Relaxed structures from a DFT study of interstitial H in amorphous In-Ga-Zn oxide (In:Ga:Zn = 5:1:6)

They can include metastable forms and reference structures, such as a clean host or a free molecule. Learned potentials proposed many of the starting structures, and made any amorphous part.

A periodic cell (Ga6HIn30O90Zn36, charge +1), relaxed in HSE06:
163
Lattice="12.7649 0 0 0 12.7649 0 0 0 12.7649" pbc="T T T"
Zn 3.21 6.683 0.14
O 2.978 4.39 0.266
Zn 7.165 8.363 0.324
O 7.333 10.433 0.427
Ga 1.904 12.708 0.363
O 8.542 6.963 0.529
Zn 10.29 7.831 0.498
O 9.362 12.579 0.494
O 5.638 2.943 0.633
Zn 5.892 4.884 0.61
O 11.102 2.315 0.662
O 5.117 6.662 0.693
Zn 8.958 2.525 0.785
Zn 3.683 2.7 0.812
O 12.761 4.894 0.949
O 9.543 4.414 1.017
Ga 11.286 3.996 1.513
O 10.089 9.551 1.615
O 2.129 6.695 1.745
O 4.078 9.841 1.691
O 5.441 0.044 1.77
O 0.528 9.294 1.838
Zn 1.883 4.646 1.852
In 0.132 7.109 1.865
Zn 6.282 1.958 2.138
In 5.955 10.647 2.094
O 2.105 12.215 2.109
O 11.66 12.41 2.104
O 8.177 1.632 2.252
O 10.862 6.642 2.281
O 6.716 8.587 2.275
In 8.83 5.889 2.376
Ga 5.724 7.047 2.389
Zn 8.744 12.535 2.44
O 6.777 5.468 2.456
O 3.17 2.441 2.716
In 11.821 10.474 2.813
Zn 8.588 9.228 2.906
In 3.671 0.422 3.039
In 2.52 10.267 3.001
O 11.499 3.218 3.171
O 7.714 11.028 3.304
In 11.563 1.145 3.494
Zn 2.81 6.755 3.575
O 2.095 4.887 3.835
O 6.349 2.76 3.935
O 8.908 4.22 3.918
O 4.746 6.873 3.87
O 8.762 7.493 3.925
O 4.123 11.31 4.034
O 0.267 7.259 4.064
O 9.635 0.591 4.211
Zn 8.387 2.223 4.191
Zn 6.935 4.63 4.23
O 0.756 10.623 4.171
In 10.896 7.426 4.26
O 2.725 8.606 4.393
O 10.897 9.535 4.378
Ga 10.566 3.96 4.623
In 2.87 3.074 4.746
O 0.377 1.047 4.754
O 3.818 1.138 5.022
Zn 0.871 8.83 5.025
O 11.397 5.484 5.068
Zn 0.658 5.336 5.165
Zn 7.334 11.067 5.245
In 4.544 8.318 5.375
Zn 0.592 12.041 5.471
In 5.765 1.803 5.68
O 6.535 8.999 5.838
O 10.728 2.653 5.867
O 7.143 5.705 5.883
O 6.221 12.508 5.947
O 1.295 3.501 6.039
In 8.115 7.607 5.98
In 4.158 11.974 6.044
Zn 9.821 12.587 5.972
Zn 12.631 2.152 6.222
O 7.681 2.525 6.317
O 4.479 3.379 6.351
O 10.195 7.812 6.358
O 8.908 10.829 6.352
O 11.623 11.879 6.421
Zn 5.307 5.186 6.547
O 4.078 6.646 6.526
In 10.903 9.853 6.481
O 2.075 11.903 6.738
Zn 11.175 6.176 6.941
O 0.359 9.142 6.902
O 4.154 9.892 6.875
O 0.344 5.784 7.185
Zn 7.915 4.411 7.332
O 9.742 5.151 7.619
Zn 10.53 3.299 7.716
In 2.203 9.955 7.753
O 4.175 0.514 7.918
In 5.995 9.38 7.943
O 9.476 0.122 8.005
In 8.018 1.539 8.12
In 1.101 3.979 8.128
Zn 0.403 7.497 8.051
O 12.271 2.605 8.167
O 6.156 4.587 8.262
O 8.047 8.894 8.318
Ga 2.324 0.143 8.369
Zn 11.472 12.256 8.367
In 4.26 2.749 8.483
In 3.673 6.579 8.524
O 10.713 10.369 8.606
In 8.616 10.966 8.587
O 2.975 4.619 8.672
O 2.19 8.029 8.69
O 2.126 1.924 8.837
O 9.041 3.085 8.923
O 5.392 7.719 8.964
O 6.441 11.112 8.987
O 6.262 1.763 9.093
O 11.585 7.15 9.218
O 2.672 11.28 9.276
O 0.344 12.633 9.266
Zn 5.486 12.729 9.276
Zn 10.06 5.854 9.42
In 6.36 5.708 9.946
O 8.332 6.339 10.138
In 11.216 9.006 10.059
In 0.287 1.791 10.202
Zn 8.168 8.25 10.153
O 0.779 3.849 10.445
O 4.38 3.065 10.541
O 0.431 9.409 10.511
Zn 1.156 11.306 10.469
Zn 9.878 2.95 10.636
O 4.368 6.036 10.573
Zn 1.778 8.001 10.614
O 8.484 11.402 10.723
In 2.857 4.453 10.913
Zn 4.873 7.973 10.939
O 11.143 1.562 11.008
O 10.583 4.857 11.08
Zn 6.604 10.668 11.223
In 6.296 2.665 11.269
O 1.641 6.234 11.32
O 6.61 8.645 11.267
O 9.675 8.772 11.377
O 6.249 0.572 11.497
In 12.536 5.453 11.604
Zn 8.227 0.325 11.679
O 8.385 2.262 11.726
O 6.926 4.676 11.691
O 3.237 8.381 11.806
O 4.829 11.171 11.839
Zn 8.777 5.455 11.992
O 11.444 10.952 12.079
O 0.606 0.796 12.21
O 1.769 11.013 12.324
H 11.245 2.378 12.442
O 12.14 7.565 12.621
In 0.162 9.624 12.622
Zn 3.512 10.064 12.633
In 9.374 10.56 12.566
Ga 4.987 0.007 12.673
In 11.429 0.191 12.742
O 3.416 0.934 12.764

A periodic cell (Ga6HIn30O90Zn36, charge -1), relaxed in r2SCAN:
163
Lattice="12.7649 0 0 0 12.7649 0 0 0 12.7649" pbc="T T T"
In 11.432 0.326 0.014
O 3.45 0.911 0.008
Zn 3.035 6.666 0.201
O 3.017 4.413 0.273
Zn 7.347 8.418 0.277
Zn 5.914 4.906 0.407
O 7.349 10.423 0.393
Ga 1.915 12.712 0.382
O 5.049 6.673 0.534
O 8.594 6.922 0.521
Zn 10.335 7.809 0.519
O 5.66 2.964 0.555
O 9.353 12.602 0.561
Zn 3.703 2.699 0.755
Zn 9.084 2.434 0.875
O 0.025 4.83 1.01
O 9.599 4.362 1.064
O 11.092 2.088 1.25
Ga 11.328 3.912 1.624
O 10.109 9.518 1.647
O 4.093 9.728 1.641
O 5.471 12.758 1.697
O 2.1 6.641 1.848
Zn 1.892 4.555 1.885
O 0.593 9.265 1.902
Zn 6.278 1.881 2.002
In 0.105 7.063 1.966
In 5.952 10.6 2.107
O 2.106 12.151 2.112
O 11.749 12.323 2.088
O 6.721 5.458 2.221
Ga 5.679 7.073 2.247
O 6.76 8.551 2.212
O 8.134 1.598 2.297
In 8.822 5.834 2.394
O 10.851 6.652 2.393
Zn 8.768 12.523 2.503
O 3.019 2.382 2.626
In 3.713 0.372 2.945
In 11.839 10.45 2.873
Zn 8.631 9.184 2.956
In 2.51 10.175 2.957
In 11.573 1.271 3.256
O 7.759 10.985 3.304
O 11.593 3.459 3.43
Zn 2.748 6.682 3.701
O 4.681 6.947 3.718
O 6.149 2.587 3.831
Zn 6.581 4.458 3.866
O 2.025 4.81 3.864
O 8.707 7.418 3.93
O 4.225 11.191 3.917
O 8.774 4.205 3.971
O 9.7 0.683 4.212
Zn 8.299 2.202 4.199
O 0.24 7.179 4.195
O 0.778 10.606 4.238
In 10.848 7.417 4.413
O 2.684 8.589 4.413
O 10.839 9.544 4.413
O 0.282 1.126 4.727
In 2.587 2.869 4.692
Ga 10.422 3.995 4.77
O 3.664 0.98 4.945
Zn 0.867 8.808 5.107
Zn 0.523 5.291 5.151
Zn 7.378 11.009 5.249
O 11.208 5.524 5.385
O 6.505 5.58 5.387
In 4.548 8.293 5.351
Zn 0.591 12.111 5.436
In 5.598 1.698 5.66
O 6.558 8.996 5.792
O 6.181 12.429 5.833
In 7.869 7.335 5.895
O 1.083 3.47 6.028
In 4.158 11.835 5.951
Zn 9.89 12.683 5.971
Zn 12.375 2.125 6.241
O 7.547 2.471 6.203
O 10.507 2.812 6.165
O 4.227 3.264 6.211
Zn 4.822 5.104 6.223
O 3.721 6.646 6.369
O 10.128 7.891 6.418
O 8.926 10.973 6.394
In 10.855 9.887 6.546
O 11.665 11.922 6.45
Zn 7.399 4.369 6.727
O 2.108 11.898 6.712
O 4.194 9.841 6.895
O 0.35 9.14 6.971
O 8.42 5.876 7.234
Zn 10.336 6.096 7.152
O 0.553 5.781 7.268
H 12.372 5.535 7.382
O 4.304 0.6 7.822
In 2.224 9.951 7.775
Zn 10.767 3.763 7.944
O 9.573 0.258 8.027
In 6.125 9.375 7.955
In 8.298 1.867 8.082
In 1.228 3.792 8.143
O 5.868 4.478 8.053
Zn 0.364 7.531 8.135
O 12.281 2.534 8.237
Ga 2.444 0.172 8.323
O 5.751 7.416 8.418
Zn 11.538 12.374 8.402
In 4.39 2.84 8.458
In 3.802 6.606 8.458
O 8.159 9.092 8.478
In 8.667 11.13 8.642
O 3.022 4.641 8.66
O 2.26 8.023 8.69
O 10.783 10.479 8.667
O 2.23 1.937 8.804
O 6.44 11.146 9.022
O 6.479 1.846 9.063
O 9.223 3.383 9.055
Zn 5.649 0.079 9.167
O 2.795 11.321 9.249
O 0.459 12.644 9.273
In 6.651 5.735 9.534
Zn 10.366 5.779 9.5
O 11.815 7.205 9.54
O 8.586 6.342 10.123
In 11.278 9.133 10.146
Zn 8.3 8.24 10.174
In 0.302 1.772 10.272
O 4.566 6.032 10.401
O 0.861 3.823 10.475
Zn 1.272 11.319 10.455
O 4.412 2.997 10.555
Zn 1.846 7.997 10.594
O 0.544 9.455 10.553
Zn 10.022 2.925 10.772
O 8.521 11.44 10.771
O 11.11 1.377 10.934
In 2.973 4.484 10.881
In 6.395 2.699 11.194
O 10.68 4.819 11.216
O 6.637 8.578 11.21
Zn 6.631 10.63 11.155
O 6.287 0.595 11.442
O 1.741 6.23 11.363
Zn 5.029 7.607 11.419
O 6.967 4.742 11.493
O 9.726 8.796 11.469
Zn 8.264 0.353 11.696
In 12.623 5.454 11.662
O 8.459 2.28 11.806
O 3.273 8.331 11.831
O 4.871 11.14 11.798
Zn 8.825 5.426 11.962
O 11.5 10.986 12.098
O 0.651 0.883 12.271
O 1.837 11.034 12.321
Zn 3.566 10.035 12.582
In 9.434 10.605 12.623
Ga 5.019 12.754 12.586
O 12.207 7.557 12.708
In 0.224 9.646 12.673

A periodic cell (Ga6HIn30O90Zn36, charge -1), relaxed in HSE06:
163
Lattice="12.7649 0 0 0 12.7649 0 0 0 12.7649" pbc="T T T"
In 11.439 0.334 0.02
O 3.444 0.913 0.017
Zn 3.03 6.639 0.193
O 2.994 4.404 0.267
Zn 7.372 8.413 0.273
Zn 5.924 4.911 0.421
O 7.38 10.423 0.388
Ga 1.915 12.709 0.375
O 8.621 6.916 0.504
Zn 10.351 7.824 0.503
O 5.651 2.978 0.583
O 5.043 6.669 0.555
O 9.369 12.595 0.551
Zn 3.702 2.703 0.772
Zn 9.09 2.437 0.865
O 0.02 4.806 1.012
O 9.618 4.359 1.071
O 11.095 2.075 1.26
Ga 11.332 3.892 1.633
O 10.111 9.528 1.622
O 4.098 9.784 1.663
O 5.44 12.755 1.733
O 2.079 6.634 1.835
Zn 1.877 4.557 1.892
O 0.584 9.284 1.89
Zn 6.277 1.861 2.007
In 0.104 7.096 1.961
In 5.979 10.602 2.05
O 2.094 12.165 2.106
O 11.716 12.321 2.103
O 6.748 5.478 2.226
O 6.763 8.556 2.191
O 8.136 1.593 2.276
Ga 5.694 7.076 2.254
In 8.847 5.84 2.372
O 10.864 6.665 2.39
Zn 8.776 12.525 2.49
O 3.028 2.394 2.645
Zn 8.643 9.199 2.938
In 11.841 10.454 2.865
In 3.681 0.374 2.964
In 2.508 10.201 2.971
In 11.552 1.259 3.267
O 7.737 10.989 3.294
O 11.593 3.44 3.428
Zn 2.764 6.703 3.665
O 4.694 6.97 3.723
O 6.184 2.581 3.839
Zn 6.621 4.453 3.856
O 2.048 4.829 3.874
O 8.717 7.417 3.901
O 8.793 4.206 3.957
O 4.144 11.228 3.961
O 9.682 0.683 4.215
Zn 8.307 2.206 4.183
O 0.238 7.2 4.177
O 0.768 10.605 4.223
In 10.857 7.427 4.397
O 2.692 8.595 4.401
O 10.825 9.553 4.385
O 0.23 1.093 4.735
In 2.644 2.912 4.7
Ga 10.435 4.008 4.762
O 3.678 1.021 4.944
Zn 0.534 5.298 5.149
Zn 0.873 8.817 5.096
Zn 7.359 11.041 5.236
O 11.229 5.535 5.353
O 6.503 5.553 5.386
In 4.528 8.297 5.363
Zn 0.568 12.09 5.445
In 5.61 1.706 5.651
In 7.854 7.293 5.826
O 6.543 8.941 5.804
O 6.151 12.436 5.851
O 1.125 3.458 6.02
In 4.125 11.863 5.96
Zn 9.874 12.684 5.979
O 10.524 2.823 6.145
Zn 12.39 2.151 6.224
O 7.54 2.463 6.236
O 4.259 3.27 6.231
Zn 4.842 5.115 6.266
O 3.757 6.663 6.417
O 10.147 7.906 6.381
O 8.895 10.975 6.39
O 11.635 11.891 6.447
In 10.805 9.892 6.52
O 2.092 11.902 6.719
Zn 7.411 4.368 6.754
O 4.202 9.852 6.895
O 0.407 9.148 6.964
Zn 10.35 6.116 7.125
O 8.441 5.891 7.172
O 0.566 5.761 7.266
H 12.392 5.52 7.403
O 4.262 0.605 7.789
In 2.248 9.945 7.777
Zn 10.766 3.755 7.93
In 6.145 9.338 7.944
O 9.539 0.246 8.031
In 8.267 1.846 8.108
In 1.25 3.775 8.132
O 5.889 4.468 8.089
Zn 0.386 7.532 8.103
O 12.307 2.549 8.231
Ga 2.408 0.171 8.323
Zn 11.533 12.343 8.393
In 4.396 2.836 8.472
In 3.791 6.61 8.496
O 5.727 7.426 8.511
O 8.162 9.097 8.493
O 3.026 4.636 8.667
O 2.269 8.027 8.717
O 10.769 10.47 8.651
In 8.661 11.12 8.65
O 2.236 1.935 8.816
Zn 5.632 0.027 9.023
O 9.221 3.35 9.034
O 6.431 11.112 9.006
O 6.454 1.786 9.083
O 2.776 11.324 9.243
O 0.452 12.653 9.267
Zn 10.375 5.787 9.495
O 11.795 7.242 9.466
In 6.618 5.724 9.58
O 8.566 6.327 10.108
In 11.278 9.126 10.112
Zn 8.29 8.226 10.18
In 0.297 1.771 10.269
O 4.544 6.02 10.432
O 0.877 3.797 10.495
Zn 1.261 11.317 10.456
O 4.424 3.007 10.553
Zn 1.824 7.992 10.615
O 0.522 9.457 10.567
Zn 10.019 2.925 10.755
O 8.509 11.447 10.762
In 2.968 4.466 10.883
O 11.127 1.396 10.951
In 6.383 2.683 11.227
O 10.699 4.83 11.21
O 6.634 8.573 11.229
Zn 6.629 10.633 11.159
O 1.722 6.211 11.353
Zn 5.018 7.61 11.433
O 9.743 8.813 11.445
O 6.961 4.725 11.502
O 6.316 0.621 11.562
Zn 8.262 0.356 11.721
In 12.642 5.392 11.689
O 8.465 2.296 11.797
O 3.26 8.324 11.849
O 4.884 11.14 11.84
Zn 8.829 5.424 11.943
O 11.507 11.01 12.109
O 0.65 0.866 12.26
O 1.831 11.03 12.323
Zn 3.557 10.031 12.594
In 9.45 10.614 12.597
Ga 5.009 12.757 12.617
O 12.222 7.566 12.712
In 0.205 9.659 12.671

A periodic cell (Ga6HIn30O90Zn36, charge -1), relaxed in r2SCAN:
163
Lattice="12.7649 0 0 0 12.7649 0 0 0 12.7649" pbc="T T T"
Zn 3.2 6.751 0.111
O 2.988 4.341 0.276
Zn 7.22 8.368 0.276
Ga 1.859 12.736 0.349
O 7.33 10.42 0.398
O 8.525 6.925 0.531
Zn 10.256 7.846 0.493
O 9.289 12.611 0.529
O 5.605 2.909 0.633
Zn 5.832 4.852 0.632
O 5.087 6.642 0.684
Zn 3.646 2.647 0.791
Zn 9.009 2.434 0.87
O 12.741 4.895 0.873
O 9.58 4.369 1.007
O 11.014 2.085 1.169
Ga 11.335 3.899 1.489
O 10.083 9.564 1.641
O 5.45 0.019 1.745
O 2.132 6.711 1.729
O 4.062 9.812 1.65
Zn 1.834 4.668 1.781
In 0.116 7.107 1.836
O 0.563 9.313 1.833
O 11.768 12.345 2.023
In 5.952 10.625 2.077
O 2.103 12.198 2.085
Zn 6.234 2.011 2.18
O 6.729 8.575 2.243
O 8.094 1.628 2.337
O 10.831 6.717 2.275
In 8.852 5.853 2.374
Ga 5.739 7.036 2.364
O 6.779 5.45 2.458
Zn 8.716 12.543 2.468
O 3.182 2.389 2.699
In 11.827 10.485 2.833
Zn 8.589 9.215 2.928
In 3.686 0.375 3.03
In 2.48 10.225 2.957
In 11.568 1.263 3.207
O 11.682 3.426 3.273
O 7.712 11.018 3.306
Zn 2.815 6.724 3.555
O 2.077 4.871 3.778
O 4.754 6.85 3.849
O 8.896 4.211 3.913
O 6.277 2.835 3.957
O 8.731 7.508 3.98
O 4.123 11.259 4.021
O 0.261 7.25 4.05
O 9.698 0.617 4.162
O 0.773 10.6 4.221
Zn 8.388 2.219 4.25
Zn 6.937 4.672 4.272
In 10.874 7.461 4.27
O 2.711 8.567 4.369
O 10.892 9.569 4.408
O 0.291 1.075 4.644
Ga 10.557 3.979 4.638
In 2.839 3.053 4.709
O 3.797 1.115 5.028
Zn 0.876 8.795 5.048
Zn 0.613 5.318 5.084
O 11.35 5.529 5.083
Zn 7.335 11.051 5.246
In 4.55 8.332 5.33
Zn 0.578 12.111 5.411
In 5.748 1.81 5.688
O 6.512 9.076 5.78
O 10.648 2.704 5.926
O 7.172 5.732 5.937
O 6.221 12.504 5.927
Zn 9.891 12.604 5.911
O 1.247 3.48 5.991
In 4.144 11.964 6.045
Zn 12.543 2.144 6.139
In 8.129 7.692 6.093
O 7.682 2.533 6.294
O 4.452 3.395 6.346
O 8.937 10.848 6.332
O 10.252 7.831 6.397
Zn 5.317 5.188 6.531
O 4.086 6.65 6.494
In 10.962 9.875 6.521
O 11.668 11.91 6.455
O 2.042 11.925 6.723
Zn 11.188 6.163 6.929
O 0.341 9.06 6.938
O 4.103 9.893 6.852
O 0.35 5.772 7.121
Zn 7.933 4.452 7.417
O 9.768 5.186 7.689
Zn 10.531 3.326 7.8
In 2.154 9.962 7.753
O 4.184 0.488 7.939
In 5.938 9.437 7.914
O 9.512 0.133 7.967
In 8.043 1.542 8.105
O 12.263 2.576 8.137
In 1.104 3.955 8.091
Zn 0.468 7.396 8.117
O 7.975 8.867 8.194
O 6.127 4.59 8.27
Ga 2.308 0.156 8.368
Zn 11.458 12.306 8.419
In 4.271 2.768 8.483
In 3.691 6.589 8.51
O 10.743 10.39 8.641
In 8.642 10.963 8.56
O 2.973 4.638 8.664
O 2.217 8.045 8.715
O 2.145 1.959 8.803
O 5.37 7.765 8.944
O 9.004 3.11 8.97
H 9.937 7.774 9.028
O 6.461 11.141 8.971
O 6.269 1.793 9.072
O 2.663 11.277 9.277
O 0.378 12.665 9.25
Zn 5.502 12.757 9.332
Zn 10.103 5.972 9.463
O 12.092 6.82 9.647
In 6.339 5.695 9.994
In 11.194 8.799 9.989
Zn 8.256 8.216 10.075
In 0.256 1.824 10.213
O 8.293 6.29 10.183
O 0.776 3.888 10.397
Zn 1.104 11.292 10.436
O 0.377 9.42 10.5
O 4.387 3.078 10.552
O 4.367 6.066 10.58
Zn 1.727 8.006 10.636
Zn 9.913 2.953 10.71
O 8.489 11.419 10.7
O 11.063 1.435 10.857
In 2.852 4.469 10.925
Zn 4.889 8.038 10.9
O 10.535 4.839 11.073
O 6.671 8.629 11.2
Zn 6.638 10.652 11.201
In 6.315 2.662 11.279
O 6.232 0.555 11.431
O 1.728 6.261 11.44
In 12.52 5.566 11.465
O 9.681 8.803 11.452
Zn 8.242 0.334 11.645
O 6.906 4.655 11.746
O 3.253 8.442 11.748
O 8.398 2.254 11.789
O 4.847 11.148 11.802
Zn 8.781 5.389 12.017
O 11.444 11.098 12.079
O 0.62 0.943 12.227
O 1.737 11.051 12.29
O 12.126 7.619 12.632
In 0.078 9.697 12.621
Zn 3.473 10.111 12.607
In 9.413 10.608 12.577
In 11.385 0.374 12.715
O 3.416 0.899 12.725
Ga 4.997 12.749 12.651

A periodic cell (Ga6HIn30O90Zn36, charge -1), relaxed in HSE06:
163
Lattice="12.7649 0 0 0 12.7649 0 0 0 12.7649" pbc="T T T"
Zn 3.191 6.737 0.11
O 2.961 4.32 0.26
Zn 7.248 8.361 0.259
Ga 1.863 12.73 0.345
O 7.369 10.416 0.392
O 8.549 6.921 0.527
Zn 10.269 7.86 0.495
O 9.297 12.609 0.515
O 5.603 2.903 0.635
Zn 5.851 4.845 0.64
O 5.068 6.611 0.706
Zn 3.644 2.646 0.802
Zn 9.013 2.426 0.863
O 12.727 4.89 0.863
O 9.585 4.361 1.014
O 11.016 2.076 1.175
Ga 11.336 3.887 1.482
O 10.086 9.576 1.635
O 2.112 6.705 1.725
O 4.065 9.846 1.685
O 5.431 0.019 1.756
Zn 1.816 4.675 1.771
In 0.111 7.124 1.84
O 0.549 9.32 1.83
In 5.972 10.626 2.014
O 11.734 12.342 2.044
O 2.105 12.207 2.08
Zn 6.229 1.998 2.185
O 6.723 8.575 2.206
O 8.089 1.622 2.327
O 10.833 6.723 2.278
In 8.868 5.854 2.361
Ga 5.742 7.038 2.362
O 6.8 5.468 2.46
Zn 8.722 12.543 2.461
O 3.199 2.388 2.714
In 11.832 10.485 2.832
Zn 8.575 9.219 2.897
In 3.669 0.379 3.048
In 2.486 10.248 2.985
In 11.558 1.257 3.217
O 11.684 3.414 3.264
O 7.688 11.018 3.29
Zn 2.821 6.735 3.538
O 2.092 4.873 3.781
O 4.756 6.879 3.844
O 8.913 4.214 3.901
O 6.287 2.836 3.962
O 0.254 7.253 4.041
O 8.735 7.523 3.963
O 4.053 11.301 4.062
O 9.693 0.623 4.165
Zn 8.388 2.222 4.238
O 0.773 10.607 4.211
Zn 6.964 4.674 4.265
In 10.87 7.465 4.26
O 2.71 8.573 4.376
O 10.933 9.558 4.414
O 0.266 1.06 4.649
Ga 10.571 3.987 4.623
In 2.86 3.071 4.713
O 3.802 1.145 5.037
Zn 0.863 8.803 5.037
Zn 0.623 5.33 5.085
O 11.352 5.539 5.067
Zn 7.312 11.059 5.237
In 4.532 8.322 5.348
Zn 0.567 12.101 5.422
In 5.754 1.816 5.684
O 6.495 9.058 5.787
O 10.669 2.724 5.914
O 7.189 5.742 5.929
O 6.192 12.511 5.919
Zn 9.883 12.589 5.91
O 1.277 3.485 5.995
Zn 12.562 2.168 6.126
In 8.116 7.698 6.058
In 4.121 11.987 6.06
O 7.684 2.519 6.29
O 8.922 10.841 6.317
O 4.474 3.386 6.377
O 10.226 7.832 6.377
O 4.108 6.645 6.514
In 10.943 9.865 6.519
O 11.65 11.887 6.456
Zn 5.343 5.185 6.566
O 2.032 11.926 6.738
Zn 11.177 6.169 6.908
O 0.352 9.06 6.94
O 4.099 9.901 6.852
O 0.342 5.768 7.121
Zn 7.961 4.474 7.422
O 9.795 5.179 7.706
Zn 10.549 3.32 7.789
In 2.16 9.953 7.75
In 5.935 9.437 7.909
O 9.477 0.121 7.968
O 4.163 0.479 7.953
In 8.042 1.555 8.099
O 12.287 2.589 8.135
In 1.109 3.962 8.091
Zn 0.479 7.389 8.117
O 7.965 8.881 8.196
O 6.182 4.621 8.281
Ga 2.287 0.142 8.383
Zn 11.449 12.281 8.414
In 4.243 2.737 8.486
In 3.693 6.589 8.518
O 10.729 10.375 8.632
In 8.633 10.956 8.552
O 2.97 4.64 8.664
O 2.222 8.04 8.719
O 2.144 1.945 8.82
O 5.339 7.798 8.946
O 9.03 3.09 8.959
H 9.953 7.78 8.998
O 6.458 11.137 8.958
O 6.271 1.788 9.059
O 2.63 11.261 9.277
O 0.363 12.671 9.258
Zn 5.514 12.757 9.31
Zn 10.105 5.965 9.476
O 12.1 6.822 9.657
In 6.344 5.683 10.013
In 11.191 8.787 9.98
Zn 8.248 8.216 10.07
In 0.257 1.828 10.215
O 8.287 6.294 10.189
O 0.786 3.882 10.396
Zn 1.079 11.286 10.443
O 4.401 3.096 10.532
O 0.357 9.414 10.514
O 4.379 6.063 10.568
Zn 1.727 8.008 10.639
Zn 9.909 2.944 10.709
O 8.484 11.414 10.691
O 11.082 1.45 10.878
In 2.855 4.466 10.918
Zn 4.879 8.041 10.891
O 10.546 4.837 11.082
O 6.665 8.626 11.204
Zn 6.644 10.645 11.206
In 6.305 2.655 11.285
O 6.215 0.556 11.433
O 1.73 6.25 11.426
O 9.695 8.814 11.445
In 12.531 5.557 11.46
Zn 8.227 0.326 11.651
O 6.91 4.639 11.746
O 8.385 2.248 11.782
O 3.251 8.435 11.764
O 4.873 11.129 11.875
Zn 8.788 5.387 12.014
O 11.458 11.11 12.097
O 0.621 0.929 12.225
O 1.732 11.044 12.296
O 12.138 7.624 12.643
In 0.072 9.698 12.625
Zn 3.464 10.1 12.631
In 9.434 10.617 12.559
In 11.393 0.379 12.723
O 3.41 0.9 12.718
Ga 4.988 12.757 12.662

A periodic cell (Ga6HIn30O90Zn36, charge -1), relaxed in r2SCAN:
163
Lattice="12.7649 0 0 0 12.7649 0 0 0 12.7649" pbc="T T T"
Zn 3.178 6.909 0.139
O 3.012 4.392 0.266
Ga 1.834 0.018 0.41
Zn 7.162 8.339 0.352
O 7.235 10.429 0.41
O 9.398 12.538 0.422
Zn 5.736 4.973 0.543
Zn 10.218 7.799 0.594
Zn 9.188 2.47 0.674
O 5.072 6.781 0.708
O 8.475 6.916 0.682
Zn 3.627 2.7 0.91
O 12.752 4.962 0.885
O 11.183 2.114 1.037
O 9.606 4.407 1.027
O 5.465 3.212 1.322
Ga 11.363 3.925 1.484
O 4.04 9.962 1.544
O 10.037 9.578 1.645
Zn 1.826 4.755 1.737
O 2.112 6.812 1.723
Zn 6.454 1.54 1.773
O 11.929 12.317 1.832
In 0.075 7.133 1.915
O 0.535 9.337 1.886
O 5.241 12.65 1.858
O 8.329 1.567 2.066
In 5.951 10.627 2.143
O 2.063 12.282 2.145
O 10.795 6.708 2.343
O 6.712 8.605 2.337
Ga 5.749 7.054 2.417
Zn 8.89 12.479 2.399
O 6.682 5.436 2.485
In 8.761 5.761 2.548
O 2.917 2.356 2.704
In 11.771 10.543 2.842
In 2.427 10.304 2.9
Zn 8.595 9.234 3.036
In 11.71 1.237 3.074
In 3.617 0.436 3.191
O 11.719 3.417 3.249
Zn 5.778 3.86 3.221
O 7.726 11.058 3.324
Zn 2.796 6.789 3.57
O 6.438 2.086 3.745
O 1.961 5.001 3.72
Zn 8.43 2.15 3.916
O 8.894 4.109 3.921
O 4.761 6.921 3.918
O 9.913 0.488 3.964
O 0.215 7.32 4.119
O 8.7 7.509 4.071
O 3.996 11.282 4.128
O 0.697 10.673 4.228
In 10.834 7.498 4.325
O 2.671 8.645 4.283
O 10.784 9.629 4.393
O 0.321 1.111 4.637
In 2.781 3.208 4.604
Ga 10.566 3.981 4.591
O 4.779 3.948 4.922
Zn 0.572 5.41 5.118
O 11.316 5.539 5.123
Zn 0.858 8.889 5.058
O 3.717 1.259 5.195
In 4.482 8.557 5.297
Zn 7.272 11.129 5.272
Zn 0.488 12.152 5.472
In 5.743 1.862 5.622
Zn 5.423 5.628 5.621
O 6.499 9.145 5.793
Zn 9.725 12.714 5.886
O 8.313 1.636 6.003
O 10.658 2.765 5.95
O 1.259 3.57 5.987
O 6.132 12.504 6.024
H 9.134 2.196 6.094
Zn 12.559 2.193 6.113
In 4.087 12.027 6.141
In 8.162 7.766 6.216
O 7.175 5.942 6.429
O 4.071 6.793 6.394
O 8.88 10.911 6.366
O 10.303 7.911 6.46
In 10.923 9.99 6.523
O 11.546 12.044 6.492
O 1.977 11.919 6.76
O 0.325 9.146 6.946
O 4.071 9.947 6.905
Zn 11.198 6.219 6.965
O 0.363 5.842 7.199
O 5.971 2.666 7.497
Zn 10.513 3.361 7.825
Zn 7.934 4.783 7.793
In 2.143 9.931 7.808
O 9.883 5.248 7.859
In 5.947 9.356 7.894
O 4.097 0.384 8.121
O 12.275 2.648 8.124
In 1.136 4.021 8.084
O 9.372 0.173 8.186
In 7.707 1.48 8.16
Zn 0.364 7.514 8.158
O 8.055 8.824 8.261
Ga 2.167 0.092 8.406
In 3.778 6.493 8.381
O 3.127 4.488 8.55
Zn 11.295 12.456 8.478
In 4.205 2.5 8.648
O 2.229 7.941 8.648
In 8.576 10.999 8.593
O 10.69 10.414 8.661
O 2.093 1.918 8.836
O 8.814 3.132 8.778
O 5.348 7.74 8.931
O 6.417 10.981 9.022
O 0.32 12.651 9.224
O 2.618 11.242 9.345
Zn 5.166 12.358 9.539
Zn 10.159 6.002 9.618
O 11.762 7.173 9.572
O 6.545 1.033 9.825
In 6.425 5.399 9.841
Zn 8.146 8.171 10.122
In 0.276 1.874 10.163
In 11.233 9.156 10.205
O 8.388 6.287 10.34
O 0.845 3.961 10.366
Zn 9.94 2.955 10.504
O 4.431 5.957 10.527
O 0.52 9.439 10.536
Zn 1.065 11.382 10.524
O 4.45 2.997 10.646
Zn 1.878 8.056 10.562
O 11.086 1.418 10.71
O 8.439 11.376 10.754
In 2.909 4.492 10.927
Zn 4.952 7.842 10.874
O 10.649 4.775 11.103
Zn 6.639 10.592 11.206
In 6.428 2.613 11.282
O 6.63 8.614 11.278
O 1.737 6.328 11.401
O 9.611 8.733 11.419
In 12.548 5.627 11.534
O 4.86 11.489 11.468
Zn 8.18 0.339 11.589
O 8.539 2.275 11.639
O 3.362 8.512 11.705
O 6.9 4.599 11.822
O 11.442 10.917 11.901
O 0.624 0.821 12.083
Zn 8.787 5.396 12.132
Zn 3.604 10.236 12.442
O 1.8 11.082 12.351
O 6.465 0.954 12.549
In 11.385 0.32 12.573
In 9.353 10.543 12.572
Ga 4.918 0.039 12.748
O 12.095 7.633 12.677
In 0.182 9.68 12.663
O 3.368 0.991 12.755
